Relaxed surfaces of Fe8CoRh6Ru (Pm-3m)

Miller indices refer to the conventional cell with roughly a = 5.9 Å. A slab's termination, or an adsorbate's site, needn't be the most stable one. Unless it was free, the lattice is the bulk crystal's, which may come from another functional.

A (110) slab (3 Co, 24 Fe, 18 Rh and 3 Ru atoms, net moment 107.6 μB), relaxed in r2SCAN with the first 16 atoms held:
48
Lattice="5.9568 0 0 0 8.4242 0 0 0 24.9681" pbc="T T F"
Rh 0 2.106 11.44
Rh 2.978 2.106 11.44
Fe 1.477 4.212 11.422
Fe 4.48 4.212 11.422
Rh 0 6.318 11.44
Rh 2.978 6.318 11.44
Fe 1.477 0 11.458
Fe 4.48 0 11.458
Co 0 0 13.546
Rh 2.978 0 13.546
Fe 1.477 2.088 13.546
Fe 4.48 2.088 13.546
Rh 0 4.212 13.546
Ru 2.978 4.212 13.546
Fe 1.477 6.336 13.546
Fe 4.48 6.336 13.546
Fe 1.5 0 7.176
Fe 4.457 0 7.176
Fe 1.457 4.212 7.214
Fe 4.5 4.212 7.214
Rh 0 2.121 7.34
Rh 2.978 2.115 7.332
Rh 0 6.303 7.34
Rh 2.978 6.309 7.332
Rh 0 0 9.34
Ru 2.978 0 9.339
Fe 1.476 2.125 9.315
Fe 4.48 2.125 9.315
Rh 2.978 4.212 9.339
Fe 1.476 6.299 9.315
Fe 4.48 6.299 9.315
Co 0 4.212 9.35
Rh 0 2.106 15.642
Rh 2.978 2.093 15.65
Rh 0 6.318 15.642
Rh 2.978 6.331 15.65
Fe 1.476 0 15.661
Fe 4.481 0 15.661
Fe 1.489 4.212 15.681
Fe 4.468 4.212 15.681
Co 0 4.212 17.549
Rh 0 0 17.653
Ru 2.978 0 17.669
Rh 2.978 4.212 17.66
Fe 1.454 2.144 17.798
Fe 4.502 2.144 17.798
Fe 1.454 6.28 17.798
Fe 4.502 6.28 17.798

A (211) slab (5 Co, 40 Fe, 30 Rh and 5 Ru atoms, net moment 181.8 μB), relaxed in r2SCAN with the first 32 atoms held:
80
Lattice="8.4242 0 0 0 10.3175 0 0 0 25.3944" pbc="T T F"
Fe 0 2.587 10.847
Rh 0 0 10.868
Co 4.212 0 10.868
Fe 4.212 2.557 10.868
Rh 0 5.159 10.868
Ru 4.212 5.159 10.868
Fe 0 7.731 10.889
Fe 4.212 7.76 10.868
Fe 2.124 0.852 12.074
Fe 6.3 0.852 12.074
Rh 2.106 3.439 12.084
Rh 6.318 3.439 12.084
Fe 2.088 6.026 12.094
Fe 6.336 6.026 12.094
Rh 2.106 8.598 12.084
Rh 6.318 8.598 12.084
Ru 0 1.72 13.3
Rh 4.212 1.72 13.3
Fe 0 4.321 13.3
Fe 4.212 4.292 13.321
Co 0 6.878 13.3
Rh 4.212 6.878 13.3
Fe 0 9.436 13.3
Fe 4.212 9.465 13.279
Rh 2.106 0 14.516
Rh 6.318 0 14.516
Fe 2.124 2.587 14.526
Fe 6.3 2.587 14.526
Rh 2.106 5.159 14.516
Rh 6.318 5.159 14.516
Fe 2.088 7.731 14.506
Fe 6.336 7.731 14.506
Fe 2.025 2.543 7.305
Fe 6.399 2.543 7.305
Fe 2.079 7.682 7.273
Fe 6.345 7.682 7.273
Rh 2.08 5.122 7.393
Rh 6.344 5.122 7.393
Rh 2.101 10.301 7.402
Rh 6.323 10.301 7.402
Fe 0 0.941 8.32
Fe 0 6.042 8.328
Fe 4.212 6.004 8.334
Fe 4.212 0.845 8.39
Rh 4.212 3.355 8.419
Rh 4.212 8.535 8.439
Ru 0 8.587 8.44
Co 0 3.413 8.497
Fe 2.098 4.29 9.64
Fe 6.326 4.29 9.64
Rh 2.101 1.721 9.674
Rh 6.323 1.721 9.674
Rh 2.103 6.885 9.675
Rh 6.321 6.885 9.675
Fe 2.135 9.464 9.662
Fe 6.289 9.464 9.662
Fe 0 0.87 15.728
Fe 4.212 0.89 15.742
Co 4.212 3.44 15.708
Rh 0 3.461 15.704
Fe 0 6.031 15.73
Fe 4.212 6.003 15.737
Rh 0 8.615 15.693
Ru 4.212 8.602 15.713
Rh 2.087 6.934 16.946
Rh 6.337 6.934 16.946
Rh 2.097 1.78 16.95
Rh 6.327 1.78 16.95
Fe 2.123 4.292 17.021
Fe 6.301 4.292 17.021
Fe 2.086 9.455 17.074
Fe 6.338 9.455 17.074
Co 0 0.028 17.872
Rh 4.212 0.039 17.99
Fe 4.212 2.668 18.034
Ru 0 5.215 18.033
Rh 4.212 5.174 17.977
Fe 0 2.662 18.071
Fe 4.212 7.814 18.086
Fe 0 7.925 18.092

A (100) slab (2 Co, 16 Fe, 12 Rh and 2 Ru atoms, net moment 72.5 μB), relaxed in r2SCAN with the first 16 atoms held:
32
Lattice="5.9568 0 0 0 5.9568 0 0 0 24.8571" pbc="T T F"
Rh 0 0 10.188
Rh 2.978 0 10.188
Rh 0 2.978 10.188
Ru 2.978 2.978 10.188
Fe 1.477 1.477 11.69
Fe 4.48 1.477 11.69
Fe 1.477 4.48 11.69
Fe 4.48 4.48 11.69
Co 0 0 13.167
Rh 2.978 0 13.167
Rh 0 2.978 13.167
Rh 2.978 2.978 13.167
Fe 1.477 1.477 14.643
Fe 4.48 1.477 14.643
Fe 1.477 4.48 14.643
Fe 4.48 4.48 14.643
Rh 2.978 0 7.296
Rh 0 2.978 7.296
Rh 2.978 2.978 7.293
Co 0 0 7.406
Fe 1.478 1.478 8.611
Fe 4.478 1.478 8.611
Fe 1.478 4.478 8.611
Fe 4.478 4.478 8.611
Ru 2.978 2.978 16.11
Rh 0 0 16.201
Rh 2.978 0 16.157
Rh 0 2.978 16.157
Fe 1.589 1.589 17.601
Fe 4.368 1.589 17.601
Fe 1.589 4.368 17.601
Fe 4.368 4.368 17.601

A (210) slab (4 Co, 32 Fe, 24 Rh and 4 Ru atoms, net moment 144.7 μB), relaxed in r2SCAN with the first 24 atoms held:
64
Lattice="5.9568 0 0 0 13.3198 0 0 0 24.4155" pbc="T T F"
Rh 0 0 10.546
Rh 2.978 0 10.546
Rh 0 6.66 10.546
Ru 2.978 6.66 10.546
Fe 1.477 2.004 11.195
Fe 4.48 2.004 11.195
Fe 1.477 8.675 11.217
Fe 4.48 8.675 11.217
Rh 0 3.996 11.878
Rh 2.978 3.996 11.878
Co 0 10.656 11.878
Rh 2.978 10.656 11.878
Fe 1.477 12.637 12.538
Fe 4.48 12.637 12.538
Fe 1.477 5.988 12.561
Fe 4.48 5.988 12.561
Rh 0 1.332 13.21
Ru 2.978 1.332 13.21
Rh 0 7.992 13.21
Rh 2.978 7.992 13.21
Fe 1.477 3.347 13.881
Fe 4.48 3.347 13.881
Fe 1.477 9.996 13.859
Fe 4.48 9.996 13.859
Fe 1.511 10.055 7.296
Fe 4.446 10.055 7.296
Fe 1.349 3.167 7.387
Fe 4.608 3.167 7.387
Rh 0 5.246 8.01
Rh 2.978 5.21 7.973
Rh 0 11.962 7.983
Ru 2.978 11.958 7.991
Fe 1.457 0.716 8.453
Fe 4.5 0.716 8.453
Fe 1.509 7.265 8.463
Fe 4.448 7.265 8.463
Rh 2.978 2.6 9.228
Rh 0 9.258 9.174
Rh 2.978 9.267 9.181
Co 0 2.622 9.288
Fe 1.487 4.632 9.864
Fe 4.469 4.632 9.864
Fe 1.471 11.31 9.888
Fe 4.485 11.31 9.888
Co 0 5.346 14.515
Rh 2.978 5.346 14.525
Rh 0 11.996 14.503
Rh 2.978 11.992 14.521
Fe 1.471 7.35 15.236
Fe 4.486 7.35 15.236
Fe 1.485 0.701 15.263
Fe 4.472 0.701 15.263
Rh 0 2.735 15.809
Rh 2.978 2.742 15.814
Rh 0 9.406 15.803
Ru 2.978 9.363 15.819
Fe 1.452 4.686 16.521
Fe 4.504 4.686 16.521
Fe 1.456 11.364 16.563
Fe 4.5 11.364 16.563
Co 0 13.277 16.942
Rh 2.978 6.62 17.049
Rh 0 6.618 17.05
Rh 2.978 13.269 17.061
